Relaxed surfaces of Th2NiP2 (P63/mmc)

Miller indices refer to the conventional cell with roughly a = 4.0 Å, c = 14.8 Å. A slab's termination, or an adsorbate's site, needn't be the most stable one. Unless it was free, the lattice is the bulk crystal's, which may come from another functional.

A (10-14) slab with C added as an adsorbate (1 C, 12 Ni, 24 P and 24 Th atoms), relaxed in RPBE with the first 34 atoms held:
61
Lattice="8.1252 0 0 0 20.4591 0 0 0 22.4299" pbc="T T F"
P 0 6.454 6.846
P 4.063 6.454 6.846
Th 2.031 8.574 7.146
Th 6.094 8.574 7.146
P 0 10.692 7.077
P 4.063 10.692 7.077
Th 0 3.386 7.239
Th 4.063 3.386 7.239
P 0 0.528 7.372
P 4.063 0.528 7.372
Ni 2.031 5.54 7.527
Ni 6.094 5.54 7.527
Th 2.031 12.747 7.676
Th 6.094 12.747 7.676
Ni 2.031 15.901 7.793
Ni 6.094 15.901 7.793
P 0 14.977 8.022
P 4.063 14.977 8.022
Th 0 18.173 8.014
Th 4.063 18.173 8.014
P 2.031 4.072 9.319
P 6.094 4.072 9.319
Th 2.031 0.972 9.417
Th 6.094 0.972 9.417
Th 0 6.307 9.826
Th 4.063 6.307 9.826
Ni 0 13.443 9.833
Ni 4.063 13.443 9.833
P 2.031 8.358 9.965
P 6.094 8.358 9.965
P 2.031 18.588 9.965
P 6.094 18.588 9.965
Ni 0 3.274 10.097
Ni 4.063 3.274 10.097
Th 4.064 10.401 10.101
Th 8.124 10.401 10.101
Th 2.031 15.715 10.501
Th 6.094 15.728 10.503
P 2.031 12.63 10.606
P 6.094 12.638 10.61
P 0.027 1.773 11.84
P 4.035 1.774 11.84
Th 0.084 18.968 12.097
Th 3.979 18.968 12.097
Ni 6.094 0.961 12.156
Th 2.031 3.991 12.258
Th 6.094 4.003 12.254
Ni 2.031 0.944 12.418
Ni 2.031 11.148 12.39
Ni 6.094 11.156 12.395
P 4.079 16.083 12.552
P 8.109 16.083 12.552
Th 0.002 13.28 12.702
Th 4.06 13.28 12.702
Th 2.031 8.139 12.789
Th 6.094 8.135 12.784
P 0 6.034 12.863
P 4.062 6.034 12.863
C 2.031 19.672 13.041
P 4.064 10.242 13.088
P 8.124 10.242 13.088

A (10-14) slab with C added as an adsorbate (1 C, 12 Ni, 24 P and 24 Th atoms), relaxed in RPBE with the first 34 atoms held:
61
Lattice="8.1252 0 0 0 20.4591 0 0 0 22.4299" pbc="T T F"
P 0 6.454 6.846
P 4.063 6.454 6.846
Th 2.031 8.574 7.146
Th 6.094 8.574 7.146
P 0 10.692 7.077
P 4.063 10.692 7.077
Th 0 3.386 7.239
Th 4.063 3.386 7.239
P 0 0.528 7.372
P 4.063 0.528 7.372
Ni 2.031 5.54 7.527
Ni 6.094 5.54 7.527
Th 2.031 12.747 7.676
Th 6.094 12.747 7.676
Ni 2.031 15.901 7.793
Ni 6.094 15.901 7.793
P 0 14.977 8.022
P 4.063 14.977 8.022
Th 0 18.173 8.014
Th 4.063 18.173 8.014
P 2.031 4.072 9.319
P 6.094 4.072 9.319
Th 2.031 0.972 9.417
Th 6.094 0.972 9.417
Th 0 6.307 9.826
Th 4.063 6.307 9.826
Ni 0 13.443 9.833
Ni 4.063 13.443 9.833
P 2.031 8.358 9.965
P 6.094 8.358 9.965
P 2.031 18.588 9.965
P 6.094 18.588 9.965
Ni 0 3.274 10.097
Ni 4.063 3.274 10.097
Th 0 10.415 10.121
Th 4.063 10.38 10.097
Th 2.067 15.734 10.502
Th 6.058 15.734 10.502
P 2.057 12.566 10.588
P 6.069 12.566 10.588
C 0 14.925 11.407
P 0 1.73 11.9
P 4.063 1.731 11.903
Th 0 19.05 11.895
Th 4.063 18.984 11.947
Ni 2.034 0.797 12.141
Ni 6.091 0.797 12.141
Th 2.029 3.956 12.251
Th 6.096 3.956 12.251
Ni 2.045 11.132 12.401
Ni 6.08 11.132 12.401
P 4.063 16.128 12.642
Th 4.063 13.272 12.712
P 0 16.242 12.715
Th 2.036 8.114 12.78
Th 6.089 8.114 12.78
P 0 6.007 12.858
P 4.063 6 12.854
Th 0 13.223 12.89
P 0 10.206 13.092
P 4.063 10.234 13.111

A (10-14) slab (12 Ni, 24 P and 24 Th atoms), relaxed in RPBE with the first 34 atoms held:
60
Lattice="8.1252 0 0 0 20.4591 0 0 0 22.4299" pbc="T T F"
P 0 6.454 6.846
P 4.063 6.454 6.846
Th 2.031 8.574 7.146
Th 6.094 8.574 7.146
P 0 10.692 7.077
P 4.063 10.692 7.077
Th 0 3.386 7.239
Th 4.063 3.386 7.239
P 0 0.528 7.372
P 4.063 0.528 7.372
Ni 2.031 5.54 7.527
Ni 6.094 5.54 7.527
Th 2.031 12.747 7.676
Th 6.094 12.747 7.676
Ni 2.031 15.901 7.793
Ni 6.094 15.901 7.793
P 0 14.977 8.022
P 4.063 14.977 8.022
Th 0 18.173 8.014
Th 4.063 18.173 8.014
P 2.031 4.072 9.319
P 6.094 4.072 9.319
Th 2.031 0.972 9.417
Th 6.094 0.972 9.417
Th 0 6.307 9.826
Th 4.063 6.307 9.826
Ni 0 13.443 9.833
Ni 4.063 13.443 9.833
P 2.031 8.358 9.965
P 6.094 8.358 9.965
P 2.031 18.588 9.965
P 6.094 18.588 9.965
Ni 0 3.274 10.097
Ni 4.063 3.274 10.097
Th 0.002 10.409 10.105
Th 4.06 10.411 10.105
Th 2.03 15.742 10.513
Th 6.097 15.744 10.512
P 2.033 12.648 10.615
P 6.097 12.64 10.608
P 0.004 1.74 11.907
P 4.065 1.736 11.904
Th 0.001 19 11.918
Th 4.06 19.002 11.917
Ni 2.034 0.809 12.134
Ni 6.098 0.811 12.133
Th 2.037 3.97 12.253
Th 6.098 3.969 12.253
Ni 2.034 11.177 12.411
Ni 6.099 11.182 12.4
P 0.002 16.186 12.561
P 4.065 16.186 12.555
Th 0.009 13.325 12.696
Th 4.063 13.33 12.695
Th 2.036 8.142 12.786
Th 6.097 8.146 12.785
P 0.003 6.026 12.853
P 4.067 6.026 12.853
P 0.004 10.258 13.082
P 4.068 10.261 13.082

A (10-14) slab with H added as an adsorbate (1 H, 12 Ni, 24 P and 24 Th atoms), relaxed in RPBE with the first 34 atoms held:
61
Lattice="8.1252 0 0 0 20.4591 0 0 0 22.4299" pbc="T T F"
P 0 6.454 6.846
P 4.063 6.454 6.846
Th 2.031 8.574 7.146
Th 6.094 8.574 7.146
P 0 10.692 7.077
P 4.063 10.692 7.077
Th 0 3.386 7.239
Th 4.063 3.386 7.239
P 0 0.528 7.372
P 4.063 0.528 7.372
Ni 2.031 5.54 7.527
Ni 6.094 5.54 7.527
Th 2.031 12.747 7.676
Th 6.094 12.747 7.676
Ni 2.031 15.901 7.793
Ni 6.094 15.901 7.793
P 0 14.977 8.022
P 4.063 14.977 8.022
Th 0 18.173 8.014
Th 4.063 18.173 8.014
P 2.031 4.072 9.319
P 6.094 4.072 9.319
Th 2.031 0.972 9.417
Th 6.094 0.972 9.417
Th 0 6.307 9.826
Th 4.063 6.307 9.826
Ni 0 13.443 9.833
Ni 4.063 13.443 9.833
P 2.031 8.358 9.965
P 6.094 8.358 9.965
P 2.031 18.588 9.965
P 6.094 18.588 9.965
Ni 0 3.274 10.097
Ni 4.063 3.274 10.097
Th 0 10.406 10.104
Th 4.063 10.406 10.104
Th 2.031 15.739 10.513
Th 6.094 15.746 10.514
P 2.031 12.639 10.61
P 6.094 12.64 10.61
P 0.021 1.703 11.854
P 4.041 1.702 11.854
Th 0.022 19.003 11.937
Th 4.041 19.004 11.937
Ni 6.094 0.825 12.133
Th 2.031 3.929 12.241
Th 6.094 3.954 12.239
Ni 2.031 0.778 12.334
Ni 2.031 11.168 12.4
Ni 6.094 11.168 12.4
P 4.065 16.178 12.554
P 8.123 16.177 12.555
Th 4.064 13.324 12.691
Th 8.124 13.324 12.691
P 0.005 6.006 12.849
P 4.057 6.006 12.849
Th 2.031 8.131 12.785
Th 6.094 8.127 12.782
P 4.064 10.252 13.083
P 8.124 10.252 13.083
H 2.031 19.802 13.134

A (10-12) slab (8 Ni, 16 P and 16 Th atoms), relaxed in r2SCAN:
40
Lattice="4.0252 0 0 0 16.4327 0 0 0 28.6519" pbc="T T F"
Th 0 3.906 8.011
Ni 2.013 1.933 8.434
P 0 1.147 9.055
P 0 13.346 9.406
Th 2.013 15.446 9.432
P 2.013 5.34 9.459
Th 2.013 11.348 9.959
P 0 9.259 10.296
Th 2.013 2.727 10.967
Ni 0 0.341 11.234
Ni 2.013 8.658 11.237
Th 0 6.376 11.253
P 2.013 16.321 12.238
Th 0 14.019 12.393
P 0 3.837 12.736
P 2.013 11.953 12.686
Th 0 9.915 13.147
P 2.013 7.593 13.281
Th 0 1.25 14.115
Ni 0 7.152 14.317
Ni 2.013 15.361 14.335
Th 2.013 4.829 14.537
P 0 14.919 15.371
Th 2.013 12.597 15.505
P 2.013 2.243 15.916
P 0 10.56 15.966
Th 2.013 8.494 16.259
P 0 6.191 16.414
Ni 2.013 5.738 17.418
Ni 0 13.855 17.414
Th 2.013 16.136 17.399
Th 0 3.353 17.685
P 2.013 13.253 18.356
Th 0 11.165 18.693
P 0 0.739 19.193
Th 0 7.067 19.22
P 2.013 9.166 19.246
P 2.013 4.933 19.597
Ni 0 4.146 20.218
Th 2.013 2.174 20.64

A (10-13) slab (16 Ni, 32 P and 32 Th atoms), relaxed in r2SCAN:
80
Lattice="8.0505 0 0 2.0126 18.1877 0 0 0 27.0282" pbc="T T F"
P 8.05 5.915 7.897
Th 4.025 3.174 8.806
Th 8.05 3.295 8.782
Ni 2.031 1.114 8.962
Ni 6.021 1.117 8.962
P 2.009 14.116 9.044
P 6.043 14.117 9.035
P 2.022 9.907 9.19
P 6.029 9.909 9.193
Th 4.026 12.045 9.226
Th 8.05 12.036 9.22
P 4.026 0.213 9.44
P 8.052 0.222 9.399
Th 4.025 16.208 9.411
Th 8.052 16.212 9.41
Th 1.923 6.929 9.699
Th 6.128 6.93 9.699
Ni 4.026 9.113 9.974
Ni 8.051 9.144 10.028
P 2.019 4.134 10.623
P 6.032 4.134 10.622
Ni 2.013 17.159 11.403
Ni 6.038 17.158 11.419
Th 2.014 1.339 11.585
Th 6.037 1.339 11.585
P 4.025 7.763 11.841
P 8.051 7.741 11.864
P 4.026 12.148 12.012
P 8.05 12.153 12.008
Th 2.012 10.074 12.124
Th 6.038 10.073 12.127
Th 2.015 14.231 12.082
Th 6.037 14.236 12.075
P 4.022 16.518 12.339
P 8.055 16.518 12.339
Th 4.025 4.83 12.561
Th 8.05 4.807 12.591
Ni 2.021 7.145 12.787
Ni 6.03 7.143 12.786
P 4.025 2.092 13.515
P 8.051 2.065 13.513
Ni 4.017 15.199 14.241
Ni 8.059 15.202 14.242
Th 6.039 17.537 14.437
Th 2.013 17.515 14.467
P 2.016 5.826 14.689
P 6.033 5.826 14.689
Th 4.023 8.114 14.947
Th 4.026 12.271 14.904
Th 8.05 12.272 14.901
Th 8.051 8.108 14.953
P 2.012 10.197 15.016
P 6.038 10.191 15.02
P 2.013 14.582 15.188
P 6.038 14.603 15.164
Th 2.012 2.818 15.443
Th 6.039 2.818 15.443
Ni 4.025 5.185 15.625
Ni 8.05 5.187 15.61
P 2.007 0.023 16.406
P 6.044 0.023 16.406
Ni 6.038 13.201 17
Ni 2.012 13.232 17.054
Th 4.115 15.415 17.33
Th 7.96 15.415 17.329
P 4.024 3.935 17.629
P 8.05 3.943 17.589
Th 2.013 6.136 17.617
Th 6.036 6.133 17.619
Th 2.012 10.299 17.802
Th 6.038 10.309 17.809
P 4.016 12.437 17.838
P 8.06 12.435 17.836
P 4.029 8.228 17.985
P 8.045 8.227 17.993
Ni 1.994 3.042 18.066
Ni 6.054 3.039 18.066
Th 4.026 0.862 18.246
Th 8.051 0.983 18.222
P 6.038 16.43 19.131

A (10-14) slab (10 Ni, 20 P and 20 Th atoms), relaxed in r2SCAN:
50
Lattice="4.0252 0 0 0 20.3926 0 0 0 27.4906" pbc="T T F"
P 0 6.56 7.992
Th 2.013 8.688 8.344
Th 0 3.482 8.365
P 0 10.792 8.443
P 0 0.634 8.585
Ni 2.013 5.586 8.613
Th 2.013 12.844 9.076
Ni 2.013 15.973 9.091
Th 0 18.218 9.226
P 0 15.05 9.371
P 2.013 4.157 10.432
Th 2.013 1.098 10.636
Th 0 6.406 10.913
P 2.013 8.454 11.126
Ni 0 3.36 11.213
Ni 0 13.509 11.179
P 2.013 18.671 11.199
Th 0 10.51 11.469
Th 2.013 15.81 11.714
P 2.013 12.743 12.019
P 0 1.765 12.91
Th 0 19.147 13.233
Th 2.013 4.023 13.477
P 0 6.091 13.745
Ni 2.013 11.145 13.682
P 0 16.287 13.745
Ni 2.013 1.037 13.808
Th 2.013 8.159 14.014
Th 0 13.427 14.257
P 0 10.416 14.581
P 2.013 19.831 15.471
Th 2.013 16.764 15.777
Th 0 1.672 16.022
Ni 0 8.821 16.277
P 2.013 13.904 16.291
Ni 0 19.065 16.312
P 2.013 3.728 16.364
Th 0 5.776 16.577
Th 2.013 11.084 16.854
P 2.013 8.025 17.059
P 0 17.524 18.12
Th 0 14.356 18.265
Ni 2.013 16.602 18.399
Th 2.013 19.731 18.415
Ni 2.013 6.596 18.878
P 0 11.548 18.905
P 0 1.39 19.048
Th 2.013 3.494 19.147
Th 0 8.7 19.125
P 0 5.622 19.498

A (10-10) slab (8 Ni, 16 P and 16 Th atoms), relaxed in r2SCAN:
40
Lattice="4.0252 0 0 0 14.8804 0 0 0 30.7258" pbc="T T F"
P 2.013 3.72 8.035
Th 0 1.848 9.067
Th 0 5.592 9.067
P 2.013 7.488 9.976
P 2.013 14.832 9.976
Ni 2.013 3.72 10.316
Ni 2.013 11.16 10.408
Th 0 9.158 11.215
Th 0 13.163 11.215
P 0 3.72 11.389
Th 2.013 1.676 12.45
Th 2.013 5.764 12.45
P 2.013 11.16 12.59
P 0 7.497 13.575
Ni 0 11.16 13.637
P 0 14.823 13.575
Ni 0 3.72 13.663
P 2.013 3.72 14.753
Th 2.013 9.151 14.806
Th 2.013 13.17 14.806
Th 0 1.711 15.92
Th 0 5.73 15.92
P 0 11.16 15.973
Ni 2.013 3.72 17.089
Ni 2.013 11.16 17.063
P 2.013 0.057 17.151
P 2.013 7.383 17.151
P 0 3.72 18.136
Th 0 9.117 18.276
Th 0 13.204 18.276
P 2.013 11.16 19.337
Th 2.013 1.717 19.51
Th 2.013 5.723 19.51
Ni 0 3.72 20.318
Ni 0 11.16 20.41
P 0 0.048 20.75
P 0 7.392 20.75
Th 2.013 9.288 21.659
Th 2.013 13.032 21.659
P 0 11.16 22.69

A (10-11) slab (8 Ni, 16 P and 16 Th atoms), relaxed in r2SCAN with the first 21 atoms held:
40
Lattice="4.0252 0 0 2.0126 15.2832 0 0 0 31.568" pbc="T T F"
P 2.013 9.541 12.444
P 4.025 5.654 12.727
P 2.013 1.767 13.01
Ni 4.025 9.276 13.576
Th 2.013 14.835 13.685
Th 2.013 7.061 14.25
P 4.025 12.898 14.424
Th 4.025 3.451 14.598
Th 2.013 10.96 15.164
Ni 2.013 1.237 15.273
P 4.025 8.746 15.838
P 2.013 4.859 16.121
P 4.025 0.972 16.404
Ni 2.013 8.481 16.97
Th 4.025 14.04 17.079
Th 4.025 6.266 17.644
P 2.013 12.103 17.818
Th 2.013 2.656 17.992
Th 4.025 10.165 18.558
Ni 4.025 0.442 18.667
P 2.013 7.951 19.233
Th 4.025 4.893 8.098
Ni 2.013 3.038 8.87
P 2.013 6.634 9.239
P 4.025 2.348 9.617
Th 2.013 0.341 10.434
Th 4.025 7.767 10.922
P 2.013 13.584 10.888
Th 2.013 4.265 11.189
Ni 4.025 1.989 11.929
Th 4.025 11.799 11.876
P 4.025 4.007 19.595
P 2.013 0.022 19.684
Ni 4.025 7.762 20.324
Th 2.013 13.288 20.391
Th 2.013 5.568 20.948
P 4.025 11.455 21.335
Th 2.013 9.402 21.798
P 4.025 7.092 22.538
Ni 2.013 7.271 23.293

A (20-23) slab (14 Ni, 28 P and 28 Th atoms), relaxed in r2SCAN with the first 37 atoms held:
70
Lattice="4.0252 0 0 2.0126 31.5447 0 0 0 30.0299" pbc="T T F"
Ni 4.025 24.568 12.353
Th 4.025 10.877 12.469
P 2.013 0.813 12.628
Th 4.025 18.667 12.743
P 4.025 4.708 12.765
Th 2.013 22.294 12.786
P 2.013 8.603 12.902
Th 2.013 30.083 13.06
Ni 2.013 16.393 13.176
P 4.025 28.078 13.587
Ni 4.025 8.218 13.998
Th 2.013 26.072 14.114
P 4.025 16.008 14.272
Th 4.025 2.317 14.388
Th 2.013 5.943 14.43
P 2.013 19.903 14.409
P 4.025 23.797 14.546
Th 2.013 13.733 14.704
Ni 2.013 0.043 14.82
P 4.025 11.727 15.231
Ni 2.013 23.412 15.642
Th 2.013 9.722 15.758
P 2.013 31.202 15.916
Th 2.013 17.512 16.032
P 2.013 3.552 16.053
Th 4.025 21.138 16.075
P 4.025 7.447 16.19
Th 4.025 28.928 16.349
Ni 4.025 15.237 16.464
P 2.013 26.922 16.876
Ni 2.013 7.062 17.287
Th 4.025 24.916 17.402
P 2.013 14.852 17.561
Th 2.013 1.161 17.676
Th 4.025 4.788 17.719
P 4.025 18.747 17.698
P 2.013 22.642 17.835
Th 4.025 4.433 8.079
Ni 2.013 2.503 8.652
P 4.025 1.733 9.316
P 2.013 6.05 9.389
Th 2.013 19.642 9.68
Th 4.025 31.194 9.928
P 2.013 29.11 10.15
Ni 4.025 17.708 10.254
P 2.013 16.973 10.94
Th 4.025 27.169 10.905
P 4.025 21.149 11.043
Th 2.013 3.489 11.081
Th 4.025 6.993 11.187
P 2.013 25.097 11.383
Th 4.025 14.888 11.546
Ni 4.025 1.159 11.58
P 2.013 12.79 11.746
Th 4.025 12.683 17.894
Ni 2.013 30.413 18.068
P 2.013 10.715 18.643
Th 4.025 8.618 18.886
Ni 4.025 22.343 18.904
P 4.025 29.913 19.073
Th 2.013 20.096 19.281
P 4.025 2.307 19.418
P 2.013 6.527 19.522
Th 2.013 27.831 19.559
Ni 4.025 5.781 20.184
P 4.025 25.905 20.307
Th 2.013 23.815 20.542
Th 2.013 3.837 20.759
P 4.025 21.427 21.03
Ni 2.013 21.534 21.795

A (11-28) slab (16 Ni, 32 P and 32 Th atoms), relaxed in r2SCAN:
80
Lattice="6.9719 0 0 0 21.9241 0 0 0 25.3912" pbc="T T F"
P 0.077 8.07 7.803
P 6.895 19.032 7.803
P 2.289 2.593 8.036
P 4.683 13.555 8.036
Th 1.151 5.396 8.101
Th 5.917 10.737 8.077
Th 5.82 16.358 8.101
Th 1.055 21.699 8.077
Ni 0.079 2.498 8.325
Ni 6.893 13.46 8.325
P 3.495 6.478 9.094
P 3.477 17.44 9.094
Ni 3.413 0.944 9.251
P 5.702 0.994 9.3
Th 4.593 3.818 9.323
Th 2.302 9.119 9.309
Ni 3.559 11.906 9.251
P 1.27 11.957 9.3
Th 2.379 14.78 9.323
Th 4.67 20.081 9.309
Th 5.804 7.68 10.468
Th 1.168 18.642 10.468
P 6.957 5.047 10.582
P 0.015 16.009 10.582
Ni 0.016 10.538 10.679
P 4.675 10.499 10.687
P 2.297 21.461 10.687
Ni 6.956 21.5 10.679
Th 1.133 2.4 10.828
Th 5.839 13.362 10.828
P 3.537 3.576 11.93
Th 2.332 6.224 11.856
P 3.435 14.538 11.93
Th 4.64 17.186 11.856
P 1.169 9.041 12.033
Ni 3.495 9.027 12
Ni 3.477 19.989 12
P 5.803 20.003 12.033
Th 4.619 0.898 12.182
Th 2.352 11.86 12.182
Th 5.838 4.768 13.21
Th 1.134 15.73 13.21
Ni 0.009 7.601 13.391
P 4.655 7.587 13.358
P 2.317 18.549 13.358
Ni 6.963 18.563 13.391
P 6.921 2.089 13.461
Th 5.818 10.404 13.535
P 0.051 13.052 13.461
Th 1.154 21.366 13.535
Th 2.353 3.265 14.563
Th 4.619 14.228 14.563
P 1.189 6.128 14.705
Ni 3.502 6.089 14.713
Ni 3.47 17.051 14.713
P 5.783 17.09 14.705
P 3.5 0.618 14.809
P 3.471 11.58 14.809
Th 2.318 8.947 14.924
Th 4.654 19.909 14.924
Th 5.865 1.847 16.069
Ni 0.073 4.721 16.14
P 4.756 4.671 16.092
Th 5.787 7.509 16.082
Th 1.107 12.809 16.069
P 2.216 15.633 16.092
Ni 6.899 15.683 16.14
Th 1.184 18.471 16.082
P 0.009 10.15 16.297
P 6.963 21.112 16.297
Ni 3.407 3.167 17.066
Ni 3.565 14.129 17.066
Th 2.334 0.269 17.29
Th 2.431 5.891 17.314
Th 4.637 11.231 17.29
Th 4.541 16.853 17.314
P 1.197 3.072 17.355
P 5.775 14.034 17.355
P 3.563 8.557 17.588
P 3.409 19.519 17.588
